Relaxed structures from a DFT study of SiBr2I2 adsorbed on Si-terminated HfSi(210) (axes b < c < a)

They can include metastable forms and reference structures, such as a clean host or a free molecule. Learned potentials proposed many of the starting structures, and made any amorphous part.

A slab (Br2Hf24I2Si25), relaxed in rev-vdW-DF2 with the first 20 atoms held:
53
Lattice="11.48 0 0 -4.7718 9.3161 0 0 0 22.5" pbc="T T F"
Si 0.788 1.233 6
Si 4.815 4.577 6
Si -1.598 5.891 6
Si 2.429 9.235 6
Hf 9.566 1.217 6.156
Hf 3.223 2.393 6.156
Hf 7.18 5.875 6.156
Hf 0.837 7.051 6.156
Hf 6.514 2.595 6.669
Hf 0.172 3.771 6.669
Hf 4.129 7.253 6.669
Hf -2.214 8.428 6.669
Si 4.923 0.411 6.825
Si 8.95 3.754 6.825
Si 2.537 5.069 6.825
Si 6.564 8.412 6.825
Si 2.329 3.303 8.543
Si 7.395 4.618 8.543
Si -0.057 7.961 8.543
Si 5.009 9.276 8.543
Hf 4.694 4.633 8.738
Hf -1.646 5.769 8.741
Hf 2.311 9.275 8.726
Hf 0.729 1.124 8.763
Hf 4.029 1.342 9.214
Hf 9.19 2.485 9.226
Hf 1.645 5.996 9.23
Hf 6.811 7.145 9.223
Si 6.462 2.524 9.326
Si 0.069 3.78 9.409
Si 4.086 7.169 9.41
Si -2.312 8.447 9.364
Si 4.924 3.288 11.158
Hf 2.241 3.367 11.183
Hf 7.354 4.499 11.238
Si -2.48 6.749 11.208
Hf -0.128 8.03 11.174
Si 2.541 7.975 11.227
Hf 4.959 9.197 11.242
Si -0.144 2.09 11.353
Hf 6.732 1.238 11.601
Hf 1.632 0.137 11.773
Hf -0.823 4.771 11.846
Hf 4.386 5.894 11.831
Si 6.782 7.228 11.918
Si 4.045 1.253 12.035
Si 9.033 2.505 12.006
Si 1.631 5.895 12.044
Br 5.935 4.552 13.834
I 4.461 8.08 14.109
Si 7.161 7.103 14.308
Br 1.561 0.146 14.437
I -1.443 5.45 14.535

A slab (Br2Hf24I2Si25), relaxed in rev-vdW-DF2 with the first 20 atoms held:
53
Lattice="11.48 0 0 -4.7718 9.3161 0 0 0 22.5" pbc="T T F"
Si 0.788 1.233 6
Si 4.815 4.577 6
Si -1.598 5.891 6
Si 2.429 9.235 6
Hf 9.566 1.217 6.156
Hf 3.223 2.393 6.156
Hf 7.18 5.875 6.156
Hf 0.837 7.051 6.156
Hf 6.514 2.595 6.669
Hf 0.172 3.771 6.669
Hf 4.129 7.253 6.669
Hf -2.214 8.428 6.669
Si 4.923 0.411 6.825
Si 8.95 3.754 6.825
Si 2.537 5.069 6.825
Si 6.564 8.412 6.825
Si 2.329 3.303 8.543
Si 7.395 4.618 8.543
Si -0.057 7.961 8.543
Si 5.009 9.276 8.543
Hf 4.693 4.633 8.738
Hf -1.644 5.765 8.738
Hf 2.311 9.277 8.726
Hf 0.729 1.123 8.762
Hf 4.031 1.342 9.213
Hf 9.19 2.485 9.228
Hf 1.646 5.995 9.231
Hf 6.81 7.143 9.225
Si 6.462 2.524 9.326
Si 0.069 3.777 9.405
Si 4.085 7.169 9.413
Si -2.311 8.447 9.357
Si 4.923 3.29 11.157
Hf 2.239 3.368 11.183
Hf 7.356 4.498 11.239
Si -2.47 6.75 11.191
Hf -0.128 8.032 11.171
Si 2.536 7.978 11.227
Hf 4.968 9.185 11.256
Si -0.147 2.09 11.351
Hf 6.732 1.239 11.602
Hf 1.635 0.144 11.758
Hf -0.825 4.771 11.827
Hf 4.392 5.901 11.828
Si 6.819 7.221 11.927
Si 4.049 1.249 12.031
Si 9.036 2.498 12.017
Si 1.625 5.894 12.048
Br 5.897 4.538 13.842
Br 4.51 7.969 13.883
Si 7.16 7.03 14.322
I -1.597 5.549 14.509
I 1.525 0.292 14.629

A slab (Br2Hf24I2Si25), relaxed in rev-vdW-DF2 with the first 20 atoms held:
53
Lattice="11.48 0 0 -4.7718 9.3161 0 0 0 22.5" pbc="T T F"
Si 0.788 1.233 6
Si 4.815 4.577 6
Si -1.598 5.891 6
Si 2.429 9.235 6
Hf 9.566 1.217 6.156
Hf 3.223 2.393 6.156
Hf 7.18 5.875 6.156
Hf 0.837 7.051 6.156
Hf 6.514 2.595 6.669
Hf 0.172 3.771 6.669
Hf 4.129 7.253 6.669
Hf -2.214 8.428 6.669
Si 4.923 0.411 6.825
Si 8.95 3.754 6.825
Si 2.537 5.069 6.825
Si 6.564 8.412 6.825
Si 2.329 3.303 8.543
Si 7.395 4.618 8.543
Si -0.057 7.961 8.543
Si 5.009 9.276 8.543
Hf 0.747 1.107 8.74
Hf 4.693 4.631 8.704
Hf 2.307 9.277 8.74
Hf -1.653 5.775 8.762
Hf 4.025 1.344 9.195
Hf 9.201 2.476 9.234
Hf 1.634 6.01 9.183
Hf 6.799 7.142 9.245
Si 0.081 3.771 9.335
Si 6.486 2.498 9.38
Si 4.079 7.171 9.378
Si -2.319 8.431 9.407
Si 4.976 3.339 11.076
Hf 2.246 3.45 11.21
Si 2.622 7.98 11.214
Hf -0.132 8.054 11.217
Hf 5.039 9.189 11.187
Si -0.08 2.09 11.284
Hf 7.399 4.508 11.258
Si -2.522 6.747 11.37
Hf -0.807 4.738 11.619
Hf 4.302 5.841 11.728
Hf 1.563 0.072 11.844
Hf 6.751 1.236 11.802
Si 3.947 1.341 11.935
Si 1.506 5.973 11.911
Si 9.169 2.479 12.004
Si 6.622 7.135 12.031
Br 3.311 4.352 13.894
Br 1.016 8.812 13.925
I 6.853 3.1 14.155
Si 4.309 1.704 14.298
I 1.6 0.25 14.656
